Relaxed structures: Pm-3m MgAu(110) on Im-3m Nb(110)

1 cell of MgAu(110) on 2 of Nb(110), with [001] along [001]; the film is strained by +1.3% and +1.3% in the plane and −0.8% along its normal. The learned potential PET-MAD placed the film on the substrate, for up to three pairs of terminations. DFT then relaxed up to 6 Å on each side of the interface, with the rest of the substrate held and the rest of the film rigid, and the same atoms of each slab alone.

The interface (5 Au, 5 Mg and 10 Nb atoms), relaxed in r2SCAN+rVV10:
20
Lattice="1.9019 2.6897 0 -3.8039 2.6897 0 0 0 34.56" pbc="T T F"
Nb -0.954 2.686 6.893
Nb 1.899 2.686 6.893
Nb 0.949 1.343 9.119
Nb -0.002 4.033 9.119
Nb 0 0 11.466
Nb -0.951 2.69 11.466
Nb -1.9 1.35 13.745
Nb 0.953 1.35 13.75
Nb 0.006 0.011 16.05
Nb -0.946 2.7 15.989
Au 0.955 1.36 18.346
Mg -1.898 1.361 18.55
Mg 0.002 0.02 20.734
Au -0.949 2.71 20.783
Mg -1.907 1.37 23.049
Au 0.946 1.37 23.049
Mg -0.007 0.028 25.322
Au -0.959 2.715 25.321
Au 0.945 1.372 27.497
Mg -1.91 1.374 27.642

The strained slab of Pm-3m MgAu(110) alone (5 Au and 5 Mg atoms), relaxed in r2SCAN+rVV10:
10
Lattice="1.9019 2.6897 0 -3.8039 2.6897 0 0 0 22.4" pbc="T T F"
Mg -1.924 1.4 6.603
Au 0.929 1.4 6.727
Mg -0.021 0.054 8.926
Au -0.972 2.744 8.909
Mg -1.923 1.399 11.201
Au 0.93 1.399 11.201
Mg -0.023 0.057 13.473
Au -0.975 2.743 13.472
Au 0.929 1.4 15.649
Mg -1.926 1.402 15.793
